Relaxed surfaces of GdNiAl (P-62m)

Miller indices refer to the conventional cell with roughly a = 7.0 Å, c = 3.9 Å. A slab's termination, or an adsorbate's site, needn't be the most stable one. Unless it was free, the lattice is the bulk crystal's, which may come from another functional.

A (11-21) slab (15 Al, 15 Gd and 15 Ni atoms, net moment 111.3 μB), relaxed in r2SCAN with the first 15 atoms held:
45
Lattice="7.9695 0 0 -0.9694 7.9103 0 0 0 27.2314" pbc="T T F"
Ni 4.02 4.543 11.607
Al 5.713 6.456 11.707
Ni 3.015 0.406 12.913
Ni 0.036 3.042 12.913
Gd 5.756 1.258 13.128
Gd 0.549 5.867 13.128
Al 5.713 4.378 13.515
Al 3.65 6.203 13.515
Gd 2.777 3.138 13.787
Ni 6.031 6.815 14.218
Al 0.723 0.817 14.319
Ni 5.026 2.677 15.524
Ni 2.046 5.314 15.524
Gd 3.528 0.228 15.74
Gd -0.203 3.53 15.74
Gd 4.411 1.426 7.883
Gd 0.879 4.551 7.883
Ni 6.06 3.626 8.01
Ni 2.862 6.456 8.01
Al 7.612 1.693 8.342
Al 0.754 7.761 8.342
Gd 5.736 6.482 8.579
Ni 1.979 2.236 9.054
Al 3.728 4.213 9.053
Ni 5.972 0.797 10.166
Ni 0.064 6.024 10.166
Gd 6.526 3.624 10.556
Gd 2.803 6.918 10.556
Al 3.722 2.119 10.883
Al 1.651 3.952 10.883
Gd 0.754 0.852 11.211
Al 6.607 0.557 16.136
Al -0.251 6.626 16.136
Gd 4.779 5.401 16.35
Al 2.74 3.097 16.806
Ni 1.009 1.141 16.853
Ni 7.045 4.933 18.196
Ni 4.039 7.592 18.196
Gd 5.545 2.46 18.375
Gd 1.768 5.803 18.375
Al 2.768 1.094 18.735
Al 0.749 2.88 18.735
Gd 6.762 7.641 18.93
Ni 3.147 3.556 19.084
Al 4.749 5.366 19.325

A (11-20) slab (9 Al, 9 Gd and 9 Ni atoms, net moment 67.1 μB), relaxed in r2SCAN with the first 9 atoms held:
27
Lattice="4.0025 0 0 0 11.9363 0 0 0 24.6571" pbc="T T F"
Al 2.001 5.968 11.136
Gd 0 3.477 11.288
Gd 0 8.459 11.288
Gd 0 0 12.157
Ni 2.001 1.989 12.726
Ni 0 5.968 12.726
Ni 2.001 9.947 12.726
Al 2.001 4.591 13.521
Al 2.001 7.346 13.521
Al 2.001 0 7.839
Gd 0 2.401 7.882
Gd 0 9.536 7.882
Gd 0 5.968 8.776
Ni 2.001 3.92 9.299
Ni 2.001 8.016 9.299
Ni 0 0 9.357
Al 2.001 1.408 10.106
Al 2.001 10.528 10.106
Al 2.001 0 14.459
Gd 0 2.515 14.721
Gd 0 9.422 14.721
Gd 0 5.968 15.656
Ni 2.001 3.815 15.936
Ni 2.001 8.122 15.936
Ni 0 0 16.107
Al 2.001 1.353 16.801
Al 2.001 10.584 16.801

A (20-21) slab (30 Al, 30 Gd and 30 Ni atoms, net moment 223 μB), relaxed in r2SCAN with the first 28 atoms held:
90
Lattice="10.5628 0 0 -4.4961 13.0289 0 0 0 27.3418" pbc="T T F"
Ni 2.302 4.439 11.677
Gd -0.524 4.986 11.674
Ni 0.054 10.954 11.677
Gd -2.772 11.5 11.674
Al 7.065 4.12 12.475
Al 4.816 10.635 12.475
Ni 2.302 0.794 13.272
Gd 4.19 2.967 13.276
Ni 0.054 7.309 13.272
Gd 1.942 9.482 13.276
Al 7.065 1.597 13.579
Al 4.816 8.111 13.579
Gd 10.038 0.421 13.671
Ni 9.1 3.14 13.671
Gd 7.79 6.935 13.671
Ni 6.852 9.655 13.671
Al 1.092 3.181 13.763
Al -1.157 9.695 13.763
Ni 5.335 5.486 14.07
Gd 2.509 6.033 14.066
Ni 3.087 12.001 14.07
Gd 0.261 12.547 14.066
Al -0.465 5.167 14.867
Al -2.713 11.682 14.867
Ni 5.335 1.841 15.665
Gd 7.223 4.014 15.668
Ni 3.087 8.356 15.665
Gd 4.975 10.529 15.668
Al -1.27 8.449 7.998
Gd 8.87 1.058 8.573
Gd 6.403 7.454 8.56
Gd 1.697 4.862 8.837
Ni 4.415 5.332 8.799
Al -1.258 5.967 8.805
Gd -0.448 11.381 8.843
Ni 2.311 11.942 8.788
Al -3.395 12.445 8.868
Al 5.579 1.064 9.043
Ni 0.717 7.544 9.041
Al 3.247 7.555 9.024
Ni 3.03 0.923 9.137
Ni -2.918 9.897 9.177
Gd 6.954 3.95 9.289
Gd 4.792 10.474 9.277
Ni -0.907 3.564 9.427
Al 4.023 3.086 9.992
Al 1.815 9.628 9.989
Ni 7.57 6.264 10.784
Ni 5.341 12.787 10.76
Gd 1.128 1.936 10.853
Gd -1.079 8.465 10.982
Al 1.793 7.048 11.231
Ni 3.83 8.652 11.243
Al 4.047 0.529 11.256
Ni 6.051 2.15 11.275
Gd 4.782 5.905 11.312
Gd 2.557 12.421 11.297
Al 8.622 2.158 11.369
Al 6.389 8.672 11.354
Gd 2.465 1.454 16.042
Al -0.483 2.66 15.969
Gd 0.227 7.977 16.034
Al -2.739 9.167 15.989
Ni 1.552 4.232 16.076
Al 4.127 4.199 16.112
Ni -0.72 10.738 16.091
Al 1.877 10.726 16.084
Gd 5.522 7.092 16.357
Gd 7.795 0.599 16.488
Ni 0.046 0.031 16.576
Ni -2.19 6.532 16.559
Al 2.561 6.229 17.349
Al 0.276 12.744 17.354
Ni 8.399 3.118 17.915
Gd -0.276 5.09 18.053
Gd -2.599 11.577 18.063
Ni 6.071 9.353 18.17
Ni 2.432 11.682 18.199
Al 2.634 3.677 18.306
Ni 4.664 5.226 18.307
Al 0.369 10.226 18.31
Gd 5.517 2.517 18.503
Al 7.184 5.216 18.541
Ni 0.81 7.752 18.548
Gd 3.245 9.034 18.5
Al 4.887 11.685 18.473
Ni 3.017 1.225 18.551
Gd 0.041 1.654 18.756
Gd -2.039 8.186 18.792
Al 5.646 7.175 19.34

A (10-10) slab (6 Al, 6 Gd and 6 Ni atoms, net moment 44.8 μB), relaxed in r2SCAN with the first 8 atoms held:
18
Lattice="4.0025 0 0 0 6.8914 0 0 0 26.7043" pbc="T T F"
Gd 0 0.569 11.669
Ni 0 3.446 11.669
Al 2.001 5.036 11.669
Al 2.001 2.65 13.046
Ni 2.001 0 13.658
Gd 0 4.884 14.16
Gd 0 1.438 15.146
Ni 2.001 3.446 15.648
Ni 2.001 3.335 7.992
Gd 0 1.5 8.232
Gd 0 4.872 9.165
Ni 2.001 0.057 9.748
Al 2.001 2.645 10.314
Al 2.001 6.056 16.187
Al 2.001 1.611 17.48
Ni 0 0.098 17.637
Gd 0 4.074 17.716
Al 2.001 6.283 18.82

A (21-30) slab (15 Al, 15 Gd and 15 Ni atoms, net moment 112.2 μB), relaxed in r2SCAN with the first 14 atoms held:
45
Lattice="4.0025 0 0 0 18.233 0 0 0 25.9068" pbc="T T F"
Al 2.001 5.31 10.987
Gd 0 10.305 11.26
Ni 2.001 16.931 11.45
Ni 0 13.024 12.202
Gd 0 3.477 12.574
Al 2.001 14.526 12.722
Gd 0 7.055 12.771
Al 2.001 1.002 12.895
Ni 2.001 9.117 12.953
Al 2.001 11.821 13.243
Gd 0 16.817 13.516
Ni 2.001 5.209 13.705
Ni 0 1.302 14.457
Gd 0 9.989 14.83
Ni 0 0.015 8.065
Gd 0 8.675 8.106
Al 2.001 1.356 8.328
Gd 0 12.369 8.303
Al 2.001 6.292 8.524
Al 2.001 16.899 8.639
Ni 2.001 14.35 8.697
Gd 0 3.86 8.919
Ni 2.001 10.451 9.173
Ni 0 6.572 9.99
Gd 0 15.194 10.311
Al 2.001 8.085 10.489
Gd 0 0.558 10.576
Ni 2.001 2.67 10.555
Al 2.001 12.715 10.627
Al 2.001 2.805 14.999
Gd 0 13.562 15.001
Al 2.001 7.525 15.073
Ni 2.001 15.678 15.347
Al 2.001 0.111 15.511
Gd 0 5.095 15.749
Ni 2.001 11.679 16.214
Ni 0 7.849 16.737
Ni 2.001 4.056 17.196
Al 2.001 9.238 17.174
Gd 0 16.531 17.197
Al 2.001 13.968 17.279
Gd 0 1.937 17.361
Al 2.001 6.588 17.61
Ni 2.001 0.106 17.904
Gd 0 11.561 18.033

A (21-31) slab (18 Al, 18 Gd and 18 Ni atoms, net moment 134.3 μB), relaxed in r2SCAN with the first 22 atoms held:
54
Lattice="7.9695 0 0 1.0408 10.5114 0 0 0 26.8464" pbc="T T F"
Al 5.713 6.012 11.22
Ni 6.031 8.547 11.296
Ni 3.015 2.015 11.623
Gd 5.756 2.894 11.62
Gd 2.777 4.878 11.792
Gd 2.559 10.207 12.441
Al 4.62 0.118 12.732
Al 0.723 2.763 12.883
Ni 2.046 7.418 12.933
Al 7.723 8.861 13.185
Ni 7 0.885 13.261
Ni 5.026 4.864 13.588
Gd 7.766 5.743 13.585
Gd 4.787 7.728 13.757
Gd 3.528 2.545 14.406
Al 6.63 2.967 14.697
Al 2.734 5.612 14.848
Ni 4.056 10.267 14.899
Al 0.723 1.199 15.151
Ni 1.041 3.734 15.226
Ni 7.036 7.713 15.554
Gd 1.807 8.593 15.551
Gd 2.884 7.635 7.818
Ni 8.109 6.88 8.027
Gd 7.804 9.817 8.038
Gd 6.453 4.595 8.45
Al 1.641 4.989 8.821
Al 5.802 7.563 8.972
Ni 5.864 1.735 9.176
Al 3.73 3.212 9.241
Ni 4.001 5.691 9.375
Gd 3.736 0.046 9.632
Ni 2.039 9.586 9.671
Gd 0.72 2.015 9.833
Gd 8.542 7.393 10.528
Ni 7.981 4.547 10.838
Al 3.678 7.797 10.771
Al 7.707 10.449 10.941
Gd 5.768 0.064 15.67
Gd 5.54 5.357 16.349
Al 0.676 5.766 16.745
Al 4.801 8.489 16.66
Ni 5.003 2.578 16.93
Al 2.821 4.113 17.118
Ni 3.009 6.627 17.167
Gd 2.746 0.938 17.529
Ni 1.088 10.504 17.612
Gd 7.71 2.882 17.667
Gd 7.602 8.141 18.354
Ni 6.839 5.601 18.542
Al 2.786 8.724 18.52
Al 5.738 0.67 18.585
Ni 5.147 9.394 18.816
Al 4.737 6.913 18.89
